Relaxed structures from a DFT study of randomly placed W vacancies in W2N (I41/amd); 12.0 per 100 lattice sites, or 18% of the W sites

They can include metastable forms, forms that only their symmetry keeps from distorting, and reference structures, such as a clean host or a free molecule. Many lattices were held, and may come from another functional. Learned potentials proposed many of the starting structures, and made any amorphous part.

A periodic cell (64 N and 105 W atoms), relaxed in PBEsol with the lattice free:
169
Lattice="-6.241 -10.4117 -3.9488 10.3769 -6.2384 -3.9312 2.091 -6.2685 11.8847" pbc="T T T"
W 2.012 -14.643 -5.872
N 4.106 -14.525 -5.875
W 4.102 -16.693 -5.824
W 4.196 -12.363 -5.839
W 6.218 -12.444 -4.066
W 0.06 -14.551 -3.978
W -2.177 -12.541 -4.042
W 6.189 -8.294 -3.957
N 6.157 -14.539 -3.881
N 2.09 -10.604 -3.921
W 0.084 -10.527 -3.869
W -4.195 -10.399 -3.908
N -2.077 -10.449 -3.917
W 8.276 -10.39 -3.881
W 4.065 -14.699 -3.835
W 2.155 -12.538 -3.826
N 6.108 -10.408 -3.825
N 2.077 -14.63 -3.709
W 0.138 -8.357 -2.159
W 4.108 -16.695 -2.099
W -4.19 -12.488 -2.107
W -4.173 -8.305 -2.071
N 2.119 -8.319 -2.119
W 0.094 -12.506 -2.001
N 6.179 -12.491 -1.98
W 8.345 -12.484 -2.024
W 2.111 -10.41 -1.952
N -2.055 -8.351 -1.988
W 8.285 -8.339 -2.023
W 2.101 -6.211 -1.962
N 2.027 -4.116 -2.006
N 6.246 -4.025 -1.959
N 6.22 -16.655 -1.941
N 2.056 -16.644 -1.915
N -2.065 -12.519 -1.919
N 2.114 -12.402 -1.91
W 4.077 -8.289 -1.89
N 6.193 -8.326 -1.897
W -2.133 -6.231 -1.904
W 6.27 -14.543 -1.772
W -2.028 -10.445 -1.839
W 6.234 -10.421 -1.766
W 4.097 -6.253 -0.161
W -4.109 -10.445 -0.115
W 0.016 -10.408 -0.136
W 8.277 -10.41 -0.123
N 0.042 -8.285 -0.128
W -0.017 -6.224 -0.1
N 4.207 -4.18 -0.08
N -0.004 -4.085 -0.134
W 4.148 -18.924 -0.044
N 0.039 -16.618 0.028
N 4.143 -16.64 -0.031
W 4.242 -14.5 -0.044
N -4.186 -12.489 -0.024
N 0.062 -12.48 0.019
N 4.091 -12.507 -0.031
W 4.195 -10.482 -0.048
W 8.278 -6.261 -0.048
W 0.044 -2.01 0.001
W 6.243 -12.477 0.094
N 8.42 -12.482 0.051
N 4.102 -8.352 0.133
N 8.354 -8.356 0.064
W -2.059 -8.326 0.101
W 2.128 -4.17 0.066
W 2.07 -16.802 0.165
W 6.237 -16.661 0.178
W -2.036 -12.459 0.179
W 6.213 -8.365 0.185
W 6.242 -14.569 1.841
W 2.13 -18.723 1.898
W -2.096 -14.588 1.938
W -2.049 -10.383 1.887
N 0.05 -10.379 1.937
W 6.231 -10.43 1.933
N 8.392 -10.441 1.95
W -0.014 -8.271 1.936
W 6.25 -6.296 1.851
W 2.071 -6.185 1.887
N 4.137 -18.759 2.019
W 6.134 -18.67 1.995
N 0.034 -14.597 1.999
N 4.114 -14.569 1.986
N 8.38 -14.602 2.009
W 0.019 -12.615 2.02
N 4.168 -6.255 1.96
N 0.034 -6.225 2.031
W -0.001 -4.135 1.976
W 4.165 -16.661 2.059
W -0.067 -16.608 2.099
W -4.177 -12.587 2.054
W 4.174 -12.529 2.119
N 4.104 -10.421 2.057
W 4.124 -4.159 2.074
N -0.005 -2.097 2.117
W 8.248 -16.681 2.197
W 8.362 -12.495 2.156
W 2.058 -10.343 2.211
W 8.287 -8.362 2.156
W 4.159 -8.321 2.18
W -2.037 -12.527 3.745
N 2.068 -14.651 3.84
W 6.232 -12.526 3.822
W -2.05 -8.297 3.816
W 6.214 -8.342 3.825
W 2.113 -4.132 3.845
W 6.267 -16.691 3.909
N 6.237 -14.61 3.932
N 10.428 -10.416 3.919
N 2.048 -6.213 3.882
W 6.336 -20.863 3.98
N 2.054 -18.761 3.975
N 6.117 -18.778 4.024
W 2.04 -16.73 4.049
N -2.177 -14.585 3.993
W 4.119 -14.576 4.047
W 2.067 -12.593 3.987
W 0.104 -10.485 4.046
N -2.027 -10.425 3.99
N 6.195 -10.437 4.022
W 8.35 -10.44 4.018
W 0.009 -14.628 4.078
W 8.436 -14.528 4.13
W 10.417 -12.364 4.092
W 4.163 -6.202 4.065
W 4.021 -10.495 4.158
N 2.062 -10.438 4.281
N 2.055 -8.321 5.742
W -0.006 -12.59 5.836
W 4.122 -12.631 5.832
W 4.003 -8.249 5.822
N -2.186 -16.676 5.898
W -0.01 -16.686 5.881
N -2.116 -12.526 5.861
N 6.203 -12.53 5.931
N 6.193 -8.353 5.893
W 2.031 -6.142 5.851
N 2.139 -16.725 6.022
W 8.382 -16.644 6.013
W 2.012 -14.642 5.95
W 6.384 -14.649 6.042
N 2.053 -12.5 6.032
W 8.364 -12.492 5.95
N 10.407 -12.403 6.017
W 0.125 -8.315 5.996
N 1.975 -4.152 5.973
N 6.189 -16.638 6.054
W -2.039 -14.618 6.076
W 6.275 -10.434 6.141
W -0.013 -14.616 7.804
N 12.414 -12.468 7.84
W 4.155 -10.419 7.811
W 1.961 -8.365 7.833
W 4.097 -6.228 7.751
N 0.024 -12.505 7.914
N 4.159 -12.539 7.874
W 10.315 -12.474 7.928
N 4.078 -8.312 7.91
W 6.227 -8.257 7.943
W -2.069 -12.557 7.987
W 6.257 -12.464 8.033
W 8.229 -10.387 8.028
W 2.096 -12.507 8.074
N 8.276 -12.501 8.102
N 0.014 -8.373 8.07
W 1.959 -10.458 9.699
N -0.01 -10.379 9.797
W 4.21 -8.343 10.02

A periodic cell (64 N and 105 W atoms), relaxed in PBEsol with the lattice free:
169
Lattice="-8.3235 -4.1758 7.8937 -8.311 4.1735 -7.8834 0.004 -12.5105 -7.881" pbc="T T T"
N -8.344 -8.342 -15.7
N -8.293 -6.268 -13.766
W -8.338 -8.371 -13.566
W -6.167 -8.341 -11.93
W -10.425 -8.312 -11.843
N -6.278 -6.245 -11.792
W -4.105 -10.486 -11.689
W -8.345 -10.439 -11.656
W -8.387 -6.174 -11.654
W -8.379 -8.367 -10.018
W -8.321 -4.121 -9.995
W -8.35 -0.118 -9.926
W -10.403 -10.576 -9.816
N -10.485 -8.424 -9.778
W -12.565 -8.301 -9.795
N -6.262 -8.347 -9.831
N -10.389 -4.089 -9.817
N -6.248 -4.126 -9.84
W -6.19 -10.413 -9.725
W -6.286 -6.272 -9.717
W -8.287 -6.272 -8.064
W -4.122 -6.276 -8.055
W -8.306 -10.534 -7.981
W -4.145 -10.393 -8.028
W -8.25 2.059 -7.989
N -8.335 -8.387 -7.943
N -12.453 -8.295 -7.851
N -4.119 -8.332 -7.89
N -8.301 -4.165 -7.893
W -6.207 -12.485 -7.817
W -2.089 -12.497 -7.763
W -6.196 -8.36 -7.759
W -2.005 -8.314 -7.773
W -6.209 -4.201 -7.774
N -4.141 -4.201 -7.825
W -10.391 -4.134 -7.751
N -8.343 -0.032 -7.841
W -14.574 -12.586 -7.71
W -10.457 -8.386 -7.702
W -6.266 0.017 -7.7
W -8.426 -12.457 -6.075
N -12.463 -10.432 -6.065
W -6.168 -6.255 -6.065
W -10.415 -2.135 -6.138
W -4.089 -12.5 -6.011
W -14.532 -10.48 -5.978
W -6.262 -10.468 -5.972
W -2.035 -10.472 -6.048
N -12.5 -6.277 -6.039
N -8.323 -6.272 -6.014
W -10.439 -6.24 -5.979
N -4.149 -6.208 -5.99
W -2.12 -6.242 -5.992
W -6.256 2.06 -6.047
W -10.539 2.155 -5.957
W -12.567 -12.484 -5.879
W -10.421 -10.46 -5.881
N -4.151 -10.413 -5.898
W -8.317 -8.408 -5.851
W -14.58 -6.203 -5.948
W -12.548 -4.195 -5.89
N -8.297 -2.1 -5.897
W -6.154 -2.081 -5.906
N -4.13 -2.119 -5.922
N -8.351 2.044 -5.857
N -8.329 -10.458 -5.81
W -12.524 -8.345 -5.816
W -4.142 -8.292 -5.752
W -8.286 -4.128 -5.816
N -12.469 -2.076 -5.804
W -8.294 -0.073 -5.768
W -10.42 -8.369 -4.117
W -10.372 -4.161 -4.065
W -6.214 -0.048 -4.055
N -10.404 -14.515 -3.954
N -6.271 -10.375 -3.998
W -14.491 -8.301 -3.985
W -6.239 -8.257 -4.028
W -2.106 -8.301 -3.987
W -8.297 -6.168 -3.955
N -6.222 -6.226 -3.98
N -2.11 -6.144 -3.995
N -10.378 -2.069 -3.994
N -10.466 2.043 -3.957
W -12.477 -10.376 -3.931
N -10.41 -10.431 -3.899
N -2.117 -10.407 -3.935
W -12.514 -6.258 -3.916
N -10.391 -6.257 -3.884
W -14.497 -4.197 -3.924
W -6.265 -4.239 -3.929
N -6.11 -2.113 -3.884
N -6.231 2.071 -3.944
W -4.175 -10.323 -3.761
N -14.563 -6.265 -3.814
W -2.015 -3.986 -3.828
W -8.257 -2.133 -3.784
W -12.483 -2.04 -3.761
W -10.262 -0.016 -3.789
N -6.246 -12.51 -2.229
W -4.08 0.09 -2.169
W -12.489 -8.389 -2.069
N -10.332 -8.353 -2.071
W -4.156 -8.338 -2.145
W -8.253 -4.162 -2.107
W -12.499 -4.145 -2.094
W -6.257 -14.552 -2.004
W -6.231 -10.425 -2.035
N -6.239 -8.323 -2.035
W -2.158 -6.163 -1.984
N -10.375 -4.183 -1.951
W -12.498 -0.076 -1.996
N -2.037 -0.05 -1.977
N -6.159 -0.008 -2
W -10.338 -14.499 -1.91
W -8.234 -12.562 -1.948
N -10.342 -12.486 -1.948
W -10.358 -10.479 -1.89
N -14.595 -4.253 -1.873
N -6.178 -4.226 -1.875
N -2.112 -3.948 -1.863
W -14.655 -2.115 -1.895
W -10.417 -1.998 -1.858
N -14.565 0.038 -1.931
W -10.47 -6.296 -1.807
W -4.142 -4.3 -1.786
W -6.247 -2.077 -1.842
N -10.418 -0.022 -1.685
N -8.307 -0.045 -0.221
W -8.271 -14.559 -0.083
N -8.313 -8.351 -0.109
N -4.155 -8.397 -0.073
W -6.279 -8.273 -0.058
W -8.337 -6.378 -0.07
W -12.449 -6.325 -0.089
W -12.576 -2.105 -0.144
W -8.219 -2.027 -0.127
N -4.126 -0.075 -0.141
W -6.211 -12.486 -0.042
W -8.268 -10.374 -0.048
W -10.384 -8.356 -0.026
W -4.143 -6.255 0.021
N -12.497 -4.223 0.038
N -8.294 -4.201 -0.029
N -12.529 -0.035 0.004
N -8.28 -12.501 0.147
W -2.184 -4.113 0.145
W -10.392 -4.192 0.169
W -6.108 -4.163 0.224
N -4.156 -4.087 0.284
W -10.392 -6.259 1.84
W -10.38 -2.121 1.839
N -8.31 -10.332 1.945
N -8.321 -6.274 1.945
W -6.304 -6.282 1.855
W -6.087 -2.018 1.903
N -4.174 -2.039 1.937
N -12.46 -2.075 1.96
N -8.297 -2.012 1.962
W -8.337 -4.209 2.063
W -12.451 -4.223 2.189
W -6.378 -4.235 3.83
W -8.298 -10.371 3.93
N -10.354 -6.254 3.905
N -6.283 -6.311 3.91
W -10.352 -4.29 3.852
N -6.232 -2.17 3.886
W -8.323 -2.14 4.029
W -8.329 -4.062 5.814

A periodic cell (64 N and 105 W atoms), relaxed in PBEsol with the lattice free:
169
Lattice="-6.2579 -10.4329 -3.9438 12.496 -4.146 -0.0416 -2.1259 -6.2339 11.8321" pbc="T T T"
W 4.145 -12.447 -2.208
N 2.099 -8.313 -2.167
W 0.02 -12.446 -2.126
W -4.126 -8.309 -2.079
W 0.064 -8.256 -2.085
W 4.142 -8.269 -2.114
N 2.09 -12.529 -1.979
N 6.251 -12.507 -2.006
W 2.085 -10.381 -1.977
W -2.139 -6.223 -2.023
W 6.253 -14.618 -1.9
N -2.041 -12.481 -1.933
W 6.235 -10.414 -1.887
W -2.063 -10.313 -1.897
N -2.045 -8.242 -1.791
W 4.208 -14.621 -0.151
N 4.118 -12.535 -0.159
W -0.077 -14.67 -0.079
W -4.203 -10.396 -0.15
W 0.099 -10.348 -0.143
W 6.24 -8.459 -0.1
N 8.349 -8.372 -0.107
N 0.078 -8.241 -0.09
W 4.166 -6.265 -0.115
W 8.308 -6.274 -0.062
W 0.073 -2.17 -0.112
W 4.215 -2.108 -0.056
N -4.139 -12.582 -0.015
N -0.003 -12.496 -0.036
W 4.144 -10.407 -0.044
W 8.291 -10.444 0.04
N -4.18 -8.356 0.027
W 2.182 -8.387 -0.048
N 4.234 -8.325 0.05
N 8.301 -4.218 0.04
W 6.218 -4.078 -0.047
N 0.008 -0.022 -0.001
W -6.237 -12.565 0.133
W -2.064 -12.514 0.143
W 6.215 -12.488 0.117
W 2.056 -12.436 0.147
N 0.077 -4.243 0.115
W -1.947 -4.239 0.154
W 2.154 -4.193 0.171
W 10.364 -4.198 0.194
N 4.209 -4.207 0.259
W 2.039 -14.632 1.721
W -2.084 -10.408 1.651
W 6.232 -14.594 1.753
W -2.087 -14.518 1.805
N 3.982 -6.388 1.833
W 10.431 -6.348 1.822
W 2.152 -2.013 1.83
W 4.207 -12.497 1.929
N -4.155 -10.357 1.937
N -0.007 -10.362 1.937
W 2.122 -10.367 1.919
W 6.162 -10.417 1.931
W -0.012 -8.262 1.872
W -2.056 -6.315 1.932
N -0.002 -14.572 1.982
N 4.138 -14.574 1.974
W 8.478 -8.44 1.963
N 8.36 -6.38 1.958
N 0.071 -2.152 1.986
W 4.173 -16.698 2.076
N -4.136 -14.598 2.073
W -4.18 -12.504 2.107
W -0.016 -12.453 2.08
N 4.12 -10.367 2.063
W -4.267 -8.241 2.135
W 2.21 -6.386 2.13
N 0.018 -6.315 2.103
W 0.091 -4.333 2.177
N 8.297 -10.403 2.251
W -2.072 -12.477 3.735
N -2.103 -10.417 3.72
W 2.001 -16.689 3.752
N 2.071 -14.541 3.822
W 6.154 -12.444 3.846
N 6.312 -6.125 3.83
N -2.095 -14.616 3.923
N 6.218 -14.579 3.852
W -6.27 -12.55 3.876
W -1.983 -8.317 3.919
N 10.433 -6.303 3.921
W -1.979 -4.369 3.88
W 2.059 -4.313 3.932
N -6.245 -14.689 3.967
W 0.046 -10.458 4.016
W -4.174 -10.436 4.047
N 5.771 -10.423 3.977
N -1.893 -6.334 4.007
W 8.302 -6.277 3.981
W -0.006 -14.624 4.068
W 4.119 -14.621 4.088
N 1.991 -10.207 4.065
N 2.348 -6.37 4.149
W -4.199 -14.567 4.156
W 0.277 -6.479 4.548
W 3.776 -9.772 4.574
W -4.253 -16.688 5.729
W -0.057 -16.707 5.699
W 4.156 -16.664 5.72
W -0.008 -12.441 5.732
W 2.895 -7.505 5.704
N 2.031 -16.694 5.849
W -4.211 -12.424 5.767
N -2.147 -12.438 5.845
N 6.41 -12.443 5.837
W -2.179 -10.326 5.844
N -2.124 -8.271 5.841
N 6.271 -8.338 5.787
W 8.338 -8.233 5.818
W 0.037 -4.156 5.803
N -2.143 -16.636 5.915
W 2.114 -14.513 5.883
N -6.279 -12.495 5.926
W 6.274 -10.401 5.884
N 10.435 -8.396 5.883
W 6.217 -6.346 5.888
W 2.056 -18.803 5.982
W -2.126 -14.538 6.033
W 6.181 -14.484 5.972
N 1.888 -12.567 5.952
N 1.013 -7.342 6.186
W 4.042 -10.253 7.07
W 4.141 -14.451 7.562
W 4.088 -18.741 7.695
N 4.076 -12.336 7.741
N 4.033 -8.369 7.694
W -2.272 -8.348 7.69
W 4.171 -6.293 7.676
W -0.062 -18.798 7.771
N -4.188 -16.66 7.831
N -0.038 -16.646 7.78
N 4.143 -16.597 7.829
N -4.158 -12.424 7.808
N -0.039 -12.3 7.799
W 0.163 -6.379 7.79
W 2.025 -16.691 7.942
W -4.108 -14.56 7.883
N 8.239 -12.545 7.922
W 6.209 -12.447 7.874
W 8.203 -10.455 7.888
N 8.309 -8.376 7.878
W 6.172 -8.344 7.893
W -6.275 -16.672 8.031
W -2.091 -16.687 8.011
W 6.255 -16.672 7.95
W -2.064 -12.505 7.955
W 1.993 -12.419 7.955
W 10.45 -8.398 7.955
N -0.391 -8.368 8.107
N 4.119 -14.568 9.635
W 6.229 -14.55 9.619
N 4.094 -10.391 9.626
W 6.156 -10.439 9.731
W -2.071 -6.273 9.717
W 0.019 -12.424 9.842
W 4.14 -12.473 9.881
N -4.183 -10.449 9.914
N -0.071 -10.445 9.932
W 4.121 -8.331 9.867
N -0.054 -6.291 9.887
W 8.251 -12.581 9.989
W 2.07 -10.468 9.951
N 8.296 -10.455 9.977
W -0.006 -8.462 9.988
